Relaxed structures from a DFT study of Cr on Rh's site at the 1/2⟨110⟩ 60° dislocation in Rh (Fm-3m)

They can include metastable forms and reference structures, such as a clean host or a free molecule. Learned potentials proposed many of the starting structures, and made any amorphous part.

The defect in the dipole's cell (CrRh629), relaxed in PBEsol with the first 423 atoms held:
630
Lattice="40.6923 0 -0.6684 1.2043 26.2167 0.6924 0 0 8.0214" pbc="T T T"
Rh 19.523 1.009 -0.283
Rh 24.29 0.858 -0.246
Rh 25.884 3.016 -0.175
Rh 21.156 3.115 -0.21
Rh 22.783 5.244 -0.15
Rh 38.204 7.618 -0.202
Rh 30.61 3.037 -0.112
Rh 35.337 3.162 -0.056
Rh 27.461 5.187 -0.125
Rh 32.133 5.243 -0.098
Rh 36.815 5.379 -0.078
Rh 24.398 7.395 -0.107
Rh 29.011 7.377 -0.102
Rh 19.806 7.525 -0.113
Rh 33.62 7.463 -0.122
Rh 25.966 9.565 -0.075
Rh 21.406 9.667 -0.066
Rh 40.088 3.338 0.003
Rh 22.964 11.813 -0.026
Rh 23.121 18.385 0.141
Rh 2.021 7.829 0.24
Rh 22.22 22.829 0.285
Rh 23.88 24.935 0.37
Rh 0.868 5.543 0.703
Rh 2.701 1.299 0.774
Rh 7.524 1.367 0.937
Rh 4.237 3.482 0.891
Rh 17.13 1.117 1.041
Rh 12.33 1.321 1.006
Rh 9.119 3.534 1.036
Rh 40.47 7.722 1.049
Rh 26.672 0.838 1.121
Rh 21.91 0.917 1.071
Rh 23.523 3.05 1.142
Rh 18.78 3.206 1.115
Rh 13.991 3.427 1.091
Rh 5.761 5.64 1.101
Rh 28.246 3.013 1.191
Rh 25.124 5.201 1.198
Rh 29.797 5.202 1.227
Rh 20.435 5.313 1.179
Rh 34.471 5.305 1.249
Rh 15.682 5.508 1.171
Rh 10.679 5.668 1.161
Rh 22.096 7.448 1.227
Rh 26.704 7.371 1.234
Rh 31.317 7.41 1.23
Rh 35.918 7.533 1.186
Rh 17.535 7.624 1.223
Rh 13.092 7.872 1.235
Rh 32.972 3.09 1.255
Rh 37.709 3.246 1.306
Rh 39.172 5.462 1.281
Rh 8.712 7.89 1.279
Rh 23.683 9.601 1.267
Rh 19.139 9.757 1.275
Rh 14.644 9.988 1.295
Rh 10.167 10.113 1.344
Rh 25.233 11.763 1.299
Rh 20.701 11.896 1.32
Rh 16.198 12.118 1.341
Rh 4.257 7.856 1.431
Rh 5.706 10.07 1.444
Rh 7.198 12.293 1.428
Rh 11.697 12.292 1.371
Rh 22.263 14.033 1.359
Rh 17.765 14.255 1.383
Rh 13.247 14.443 1.402
Rh 8.709 14.504 1.432
Rh 19.325 16.389 1.43
Rh 14.805 16.59 1.442
Rh 2.382 25.305 1.436
Rh 2.685 12.212 1.54
Rh 4.172 14.444 1.496
Rh 5.676 16.668 1.478
Rh 10.244 16.691 1.451
Rh 20.916 18.511 1.486
Rh 16.405 18.732 1.489
Rh 7.199 18.879 1.478
Rh 11.812 18.861 1.483
Rh 22.987 20.644 1.546
Rh 18.137 20.854 1.539
Rh 4.077 21.012 1.474
Rh 13.427 21.012 1.526
Rh 8.749 21.069 1.501
Rh 5.6 23.218 1.488
Rh 7.151 25.407 1.544
Rh 1.209 9.975 1.613
Rh 19.818 22.943 1.608
Rh 15.054 23.141 1.586
Rh 10.326 23.24 1.551
Rh 11.919 25.398 1.622
Rh 21.478 25.03 1.687
Rh 16.687 25.248 1.658
Rh 0.304 1.219 2.051
Rh 1.797 3.434 2.077
Rh 5.11 1.342 2.204
Rh 9.931 1.367 2.315
Rh 6.673 3.512 2.323
Rh 3.327 5.594 2.303
Rh 24.29 0.858 2.428
Rh 19.523 1.009 2.391
Rh 14.732 1.227 2.363
Rh 16.392 3.313 2.441
Rh 11.568 3.517 2.406
Rh 25.884 3.016 2.499
Rh 21.156 3.115 2.464
Rh 22.783 5.244 2.524
Rh 27.461 5.187 2.549
Rh 18.073 5.403 2.511
Rh 13.223 5.612 2.504
Rh 8.193 5.663 2.482
Rh 38.204 7.618 2.472
Rh 30.61 3.037 2.562
Rh 35.337 3.162 2.617
Rh 32.133 5.243 2.576
Rh 36.815 5.379 2.596
Rh 24.398 7.395 2.567
Rh 29.011 7.377 2.572
Rh 19.806 7.525 2.561
Rh 33.62 7.463 2.552
Rh 15.296 7.746 2.563
Rh 10.905 7.923 2.589
Rh 25.966 9.565 2.599
Rh 21.406 9.667 2.608
Rh 16.886 9.868 2.619
Rh 22.964 11.813 2.648
Rh 40.088 3.338 2.677
Rh 6.492 7.859 2.666
Rh 7.936 10.096 2.723
Rh 12.404 10.082 2.652
Rh 18.446 12.002 2.666
Rh 13.949 12.223 2.691
Rh 9.446 12.31 2.731
Rh 20.013 14.139 2.709
Rh 15.511 14.36 2.73
Rh 4.946 12.263 2.812
Rh 6.442 14.485 2.795
Rh 10.978 14.492 2.751
Rh 21.568 16.268 2.755
Rh 17.072 16.499 2.775
Rh 7.96 16.694 2.798
Rh 12.528 16.655 2.783
Rh 23.121 18.385 2.815
Rh 18.676 18.633 2.826
Rh 4.893 18.845 2.82
Rh 14.114 18.809 2.823
Rh 9.506 18.885 2.816
Rh 6.413 21.054 2.822
Rh 3.238 23.165 2.794
Rh 4.764 25.371 2.82
Rh 2.021 7.829 2.913
Rh 3.464 10.04 2.855
Rh 20.527 20.749 2.879
Rh 15.775 20.943 2.871
Rh 11.086 21.055 2.852
Rh 17.43 23.051 2.935
Rh 7.963 23.243 2.859
Rh 12.687 23.206 2.908
Rh 9.538 25.418 2.928
Rh 22.22 22.829 2.959
Rh 23.88 24.935 3.044
Rh 19.08 25.14 3.009
Rh 14.3 25.339 2.979
Rh 2.701 1.299 3.447
Rh 0.868 5.543 3.376
Rh 7.524 1.367 3.611
Rh 4.237 3.482 3.565
Rh 21.91 0.917 3.744
Rh 17.13 1.117 3.714
Rh 12.33 1.321 3.679
Rh 9.119 3.534 3.71
Rh 40.47 7.722 3.722
Rh 26.672 0.838 3.795
Rh 23.523 3.05 3.816
Rh 18.78 3.206 3.788
Rh 13.991 3.427 3.765
Rh 15.682 5.508 3.845
Rh 5.761 5.64 3.775
Rh 10.679 5.668 3.835
Rh 28.247 3.013 3.864
Rh 32.972 3.09 3.929
Rh 25.124 5.201 3.871
Rh 29.797 5.202 3.901
Rh 20.435 5.313 3.852
Rh 34.471 5.305 3.923
Rh 22.096 7.448 3.901
Rh 26.704 7.371 3.908
Rh 31.317 7.41 3.904
Rh 35.918 7.533 3.86
Rh 17.535 7.624 3.897
Rh 13.092 7.872 3.909
Rh 23.683 9.601 3.941
Rh 19.139 9.757 3.949
Rh 37.709 3.246 3.98
Rh 39.172 5.462 3.955
Rh 8.712 7.89 3.953
Rh 14.644 9.988 3.969
Rh 10.167 10.113 4.018
Rh 25.233 11.763 3.972
Rh 20.7 11.896 3.994
Rh 16.198 12.118 4.015
Rh 11.697 12.292 4.044
Rh 22.263 14.033 4.033
Rh 4.257 7.856 4.105
Rh 5.706 10.07 4.117
Rh 7.198 12.293 4.102
Rh 17.765 14.255 4.057
Rh 13.247 14.443 4.076
Rh 8.709 14.504 4.106
Rh 19.325 16.389 4.104
Rh 14.805 16.59 4.116
Rh 10.244 16.691 4.125
Rh 4.077 21.012 4.148
Rh 2.382 25.305 4.11
Rh 2.685 12.212 4.213
Rh 4.172 14.444 4.17
Rh 5.676 16.668 4.152
Rh 20.916 18.511 4.16
Rh 16.405 18.732 4.162
Rh 7.199 18.879 4.152
Rh 11.812 18.861 4.156
Rh 22.987 20.644 4.22
Rh 18.137 20.854 4.213
Rh 13.427 21.012 4.2
Rh 8.749 21.069 4.175
Rh 5.6 23.218 4.161
Rh 10.326 23.24 4.225
Rh 7.151 25.407 4.217
Rh 1.209 9.975 4.286
Rh 19.818 22.943 4.282
Rh 15.054 23.141 4.26
Rh 16.687 25.248 4.332
Rh 11.919 25.398 4.295
Rh 21.478 25.03 4.36
Rh 0.304 1.219 4.725
Rh 1.797 3.434 4.751
Rh 5.11 1.342 4.877
Rh 14.732 1.227 5.036
Rh 9.931 1.367 4.989
Rh 6.672 3.512 4.996
Rh 3.327 5.594 4.977
Rh 24.29 0.858 5.102
Rh 19.523 1.009 5.065
Rh 21.156 3.115 5.138
Rh 16.392 3.313 5.115
Rh 11.568 3.517 5.079
Rh 38.204 7.618 5.146
Rh 25.884 3.016 5.173
Rh 30.61 3.037 5.236
Rh 22.783 5.244 5.198
Rh 27.461 5.187 5.223
Rh 32.133 5.243 5.25
Rh 18.073 5.403 5.184
Rh 13.223 5.612 5.177
Rh 8.193 5.663 5.156
Rh 24.398 7.395 5.241
Rh 29.011 7.377 5.246
Rh 19.806 7.525 5.234
Rh 33.62 7.463 5.226
Rh 15.296 7.746 5.237
Rh 35.337 3.162 5.291
Rh 40.088 3.338 5.35
Rh 36.815 5.379 5.27
Rh 6.492 7.859 5.34
Rh 10.905 7.923 5.263
Rh 25.966 9.565 5.272
Rh 21.406 9.667 5.282
Rh 16.886 9.868 5.293
Rh 12.404 10.082 5.325
Rh 22.964 11.813 5.321
Rh 18.446 12.002 5.34
Rh 7.936 10.096 5.397
Rh 13.949 12.223 5.365
Rh 9.446 12.31 5.404
Rh 20.013 14.139 5.382
Rh 15.511 14.36 5.403
Rh 10.978 14.492 5.425
Rh 21.568 16.268 5.429
Rh 17.072 16.499 5.448
Rh 3.464 10.04 5.529
Rh 4.946 12.263 5.486
Rh 6.442 14.485 5.469
Rh 7.96 16.694 5.472
Rh 12.528 16.655 5.456
Rh 23.121 18.385 5.488
Rh 18.676 18.633 5.5
Rh 4.893 18.845 5.494
Rh 14.114 18.809 5.497
Rh 9.506 18.885 5.49
Rh 15.775 20.943 5.544
Rh 6.413 21.054 5.496
Rh 11.086 21.055 5.526
Rh 3.238 23.165 5.468
Rh 7.963 23.243 5.533
Rh 4.764 25.371 5.494
Rh 2.021 7.829 5.587
Rh 20.527 20.749 5.552
Rh 22.22 22.829 5.633
Rh 17.43 23.051 5.608
Rh 12.687 23.206 5.582
Rh 9.538 25.418 5.602
Rh 23.88 24.935 5.718
Rh 19.08 25.14 5.682
Rh 14.3 25.339 5.653
Rh 0.868 5.543 6.05
Rh 2.701 1.299 6.121
Rh 4.237 3.482 6.239
Rh 7.524 1.367 6.284
Rh 21.91 0.917 6.418
Rh 17.13 1.117 6.388
Rh 12.33 1.321 6.353
Rh 13.991 3.427 6.438
Rh 9.119 3.534 6.383
Rh 5.761 5.64 6.449
Rh 40.47 7.722 6.396
Rh 26.672 0.838 6.469
Rh 23.523 3.05 6.489
Rh 28.247 3.013 6.538
Rh 18.78 3.206 6.462
Rh 25.124 5.201 6.545
Rh 20.435 5.313 6.526
Rh 15.682 5.508 6.518
Rh 10.679 5.668 6.509
Rh 35.918 7.533 6.533
Rh 32.972 3.09 6.603
Rh 29.797 5.202 6.575
Rh 34.471 5.305 6.596
Rh 39.172 5.462 6.629
Rh 22.096 7.448 6.574
Rh 26.704 7.371 6.581
Rh 31.317 7.41 6.577
Rh 17.535 7.624 6.571
Rh 8.712 7.89 6.627
Rh 13.092 7.872 6.583
Rh 23.683 9.601 6.614
Rh 19.139 9.757 6.622
Rh 14.644 9.988 6.643
Rh 25.233 11.763 6.646
Rh 37.709 3.246 6.654
Rh 10.167 10.113 6.691
Rh 20.701 11.896 6.667
Rh 16.198 12.118 6.689
Rh 11.697 12.292 6.718
Rh 22.263 14.033 6.706
Rh 17.765 14.255 6.731
Rh 4.257 7.856 6.778
Rh 5.706 10.071 6.791
Rh 7.198 12.293 6.775
Rh 4.172 14.444 6.843
Rh 13.247 14.443 6.75
Rh 8.709 14.504 6.78
Rh 19.325 16.389 6.778
Rh 14.805 16.59 6.79
Rh 5.676 16.668 6.826
Rh 10.244 16.691 6.799
Rh 20.916 18.511 6.834
Rh 16.405 18.732 6.836
Rh 7.199 18.879 6.826
Rh 11.812 18.861 6.83
Rh 4.077 21.012 6.821
Rh 8.749 21.069 6.848
Rh 5.6 23.218 6.835
Rh 2.382 25.305 6.784
Rh 2.685 12.212 6.887
Rh 22.987 20.644 6.893
Rh 18.137 20.854 6.886
Rh 13.427 21.012 6.874
Rh 15.054 23.141 6.934
Rh 10.326 23.24 6.898
Rh 7.151 25.407 6.891
Rh 1.209 9.975 6.96
Rh 19.818 22.943 6.956
Rh 21.478 25.03 7.035
Rh 16.687 25.248 7.006
Rh 11.919 25.398 6.969
Rh 0.304 1.219 7.398
Rh 1.797 3.434 7.424
Rh 5.11 1.342 7.551
Rh 14.732 1.227 7.71
Rh 9.931 1.367 7.662
Rh 6.672 3.512 7.67
Rh 3.327 5.594 7.651
Rh 16.392 3.313 7.788
Rh 11.568 3.517 7.753
Rh 8.193 5.663 7.829
Rh 18.073 5.403 7.858
Rh 13.223 5.612 7.851
Rh 15.296 7.746 7.911
Rh 10.905 7.924 7.936
Rh 6.492 7.859 8.014
Rh 16.886 9.868 7.967
Rh 12.404 10.082 7.999
Rh 18.446 12.002 8.014
Rh 13.949 12.223 8.038
Rh 7.936 10.096 8.07
Rh 9.446 12.31 8.078
Rh 20.013 14.139 8.057
Rh 15.511 14.36 8.078
Rh 6.442 14.485 8.143
Rh 10.978 14.492 8.1
Rh 21.568 16.268 8.102
Rh 17.072 16.499 8.123
Rh 7.96 16.694 8.146
Rh 12.528 16.655 8.131
Rh 3.238 23.165 8.142
Rh 3.464 10.04 8.202
Rh 4.946 12.263 8.16
Rh 18.676 18.633 8.174
Rh 4.893 18.845 8.168
Rh 14.114 18.809 8.171
Rh 9.506 18.885 8.164
Rh 20.527 20.749 8.227
Rh 15.775 20.943 8.219
Rh 6.413 21.054 8.171
Rh 11.086 21.055 8.2
Rh 7.963 23.243 8.207
Rh 4.764 25.371 8.168
Rh 17.43 23.051 8.283
Rh 12.687 23.206 8.256
Rh 14.3 25.339 8.327
Rh 9.538 25.418 8.276
Rh 19.08 25.14 8.357
Rh 39.639 9.879 -0.3
Rh 29.059 0.848 -0.171
Rh 35.098 9.7 -0.17
Rh 36.578 11.952 -0.232
Rh 33.528 14.052 -0.159
Rh 33.828 0.947 -0.061
Rh 30.535 9.588 -0.102
Rh 27.503 11.753 -0.055
Rh 32.04 11.815 -0.118
Rh 30.516 16.196 -0.057
Rh 38.596 1.119 0.006
Rh 24.515 13.964 0.007
Rh 29.017 13.968 -0.049
Rh 26.048 16.142 0.035
Rh 32.008 18.433 -0.005
Rh 27.505 18.366 0.102
Rh 25.531 20.587 0.216
Rh 30.444 20.615 0.27
Rh 27.092 22.721 0.34
Rh 28.686 24.888 0.438
Rh 31.98 22.765 0.482
Rh 33.51 24.948 0.6
Rh 35.306 20.636 0.683
Rh 36.811 22.91 0.705
Rh 38.296 25.125 0.7
Rh 40.083 20.875 0.783
Rh 41.564 23.091 0.763
Rh 40.323 14.308 0.941
Rh 38.695 18.639 0.905
Rh 38.845 12.045 1.031
Rh 37.267 16.376 1.007
Rh 37.373 9.781 1.11
Rh 35.791 14.125 1.097
Cr 34.213 18.367 1.138
Rh 31.447 0.882 1.228
Rh 32.818 9.636 1.207
Rh 34.31 11.878 1.168
Rh 31.263 13.986 1.241
Rh 32.761 16.249 1.2
Rh 36.208 1.03 1.311
Rh 28.252 9.564 1.252
Rh 29.77 11.773 1.256
Rh 26.767 13.945 1.321
Rh 28.28 16.162 1.331
Rh 23.809 16.174 1.4
Rh 29.727 18.397 1.391
Rh 1.11 16.556 1.546
Rh 25.309 18.331 1.463
Rh 2.589 18.792 1.496
Rh 28.02 20.591 1.57
Rh 24.642 22.738 1.644
Rh 32.889 20.589 1.709
Rh 29.542 22.742 1.725
Rh 26.279 24.888 1.735
Rh 31.101 24.911 1.841
Rh 34.405 22.796 1.966
Rh 35.9 25.027 1.998
Rh 37.731 20.791 2.101
Rh 39.192 23.007 2.074
Rh 40.691 25.221 2.07
Rh 40.983 18.722 2.192
Rh 41.111 12.137 2.287
Rh 39.526 16.478 2.271
Rh 36.38 18.551 2.285
Rh 39.639 9.878 2.374
Rh 36.579 11.952 2.439
Rh 38.054 14.216 2.353
Rh 34.996 16.316 2.421
Rh 29.059 0.849 2.503
Rh 35.098 9.701 2.503
Rh 33.529 14.056 2.511
Rh 33.828 0.947 2.612
Rh 30.535 9.587 2.573
Rh 27.502 11.751 2.619
Rh 32.04 11.813 2.556
Rh 29.015 13.964 2.626
Rh 30.51 16.182 2.609
Rh 31.962 18.379 2.63
Rh 38.6 1.123 2.68
Rh 24.515 13.964 2.68
Rh 26.048 16.142 2.709
Rh 3.392 16.621 2.842
Rh 27.503 18.365 2.774
Rh 1.738 20.95 2.8
Rh 1.9 14.385 2.884
Rh 25.531 20.588 2.889
Rh 30.456 20.605 2.941
Rh 27.092 22.721 3.013
Rh 31.965 22.771 3.149
Rh 28.686 24.888 3.111
Rh 33.509 24.947 3.273
Rh 35.352 20.717 3.361
Rh 36.815 22.916 3.377
Rh 41.566 23.092 3.437
Rh 38.302 25.13 3.374
Rh 40.084 20.876 3.455
Rh 40.323 14.306 3.614
Rh 38.693 18.637 3.576
Rh 38.845 12.044 3.704
Rh 37.255 16.383 3.679
Rh 37.372 9.784 3.784
Rh 34.309 11.874 3.842
Rh 35.793 14.11 3.78
Rh 34.198 18.434 3.755
Rh 31.447 0.881 3.901
Rh 28.251 9.562 3.926
Rh 32.818 9.635 3.881
Rh 29.77 11.773 3.93
Rh 31.269 13.995 3.914
Rh 32.749 16.219 3.88
Rh 36.21 1.031 3.985
Rh 26.767 13.946 3.995
Rh 28.279 16.161 4.005
Rh 23.81 16.174 4.074
Rh 25.312 18.331 4.139
Rh 29.717 18.401 4.075
Rh 1.111 16.556 4.22
Rh 2.588 18.792 4.171
Rh 28.011 20.592 4.242
Rh 24.642 22.738 4.318
Rh 32.877 20.662 4.398
Rh 29.534 22.741 4.398
Rh 26.279 24.888 4.408
Rh 31.098 24.911 4.513
Rh 34.409 22.815 4.644
Rh 39.193 23.007 4.748
Rh 35.903 25.032 4.672
Rh 40.691 25.221 4.744
Rh 37.728 20.788 4.775
Rh 39.527 16.474 4.942
Rh 40.981 18.722 4.864
Rh 39.64 9.877 5.048
Rh 41.111 12.137 4.961
Rh 38.059 14.214 5.024
Rh 36.424 18.534 5.002
Rh 36.579 11.946 5.115
Rh 35 16.293 5.115
Rh 29.06 0.844 5.177
Rh 30.535 9.588 5.246
Rh 35.097 9.698 5.177
Rh 32.039 11.814 5.23
Rh 33.529 14.05 5.188
Rh 33.828 0.948 5.286
Rh 27.503 11.752 5.292
Rh 29.017 13.965 5.299
Rh 30.512 16.193 5.286
Rh 31.971 18.408 5.299
Rh 38.599 1.123 5.354
Rh 24.515 13.964 5.354
Rh 26.049 16.142 5.384
Rh 3.393 16.62 5.516
Rh 27.508 18.366 5.453
Rh 1.737 20.951 5.474
Rh 1.901 14.385 5.557
Rh 25.528 20.588 5.564
Rh 30.449 20.612 5.616
Rh 27.09 22.721 5.688
Rh 31.966 22.775 5.821
Rh 28.684 24.888 5.785
Rh 33.508 24.952 5.948
Rh 35.342 20.709 6.02
Rh 38.3 25.128 6.047
Rh 40.086 20.876 6.132
Rh 36.813 22.912 6.054
Rh 41.565 23.092 6.111
Rh 38.703 18.637 6.243
Rh 40.324 14.307 6.289
Rh 37.258 16.377 6.35
Rh 38.845 12.046 6.378
Rh 35.794 14.114 6.439
Rh 37.372 9.784 6.456
Rh 34.31 11.873 6.516
Rh 32.751 16.227 6.548
Rh 34.182 18.437 6.538
Rh 31.447 0.882 6.576
Rh 28.251 9.562 6.6
Rh 32.818 9.635 6.555
Rh 29.77 11.773 6.604
Rh 31.269 14 6.591
Rh 36.21 1.031 6.658
Rh 26.767 13.946 6.669
Rh 23.809 16.174 6.747
Rh 28.282 16.162 6.68
Rh 29.732 18.4 6.74
Rh 25.31 18.331 6.81
Rh 2.586 18.792 6.842
Rh 1.11 16.556 6.894
Rh 28.018 20.593 6.917
Rh 24.642 22.738 6.992
Rh 32.877 20.673 7.065
Rh 29.537 22.744 7.073
Rh 26.279 24.888 7.083
Rh 31.1 24.91 7.19
Rh 34.418 22.81 7.325
Rh 35.902 25.03 7.345
Rh 37.72 20.782 7.45
Rh 39.19 23.005 7.422
Rh 40.691 25.221 7.417
Rh 40.984 18.722 7.54
Rh 41.111 12.138 7.635
Rh 39.525 16.478 7.617
Rh 38.055 14.215 7.699
Rh 36.427 18.517 7.681
Rh 34.989 16.318 7.815
Rh 1.739 20.951 8.148
Rh 1.901 14.385 8.231
Rh 3.392 16.621 8.19
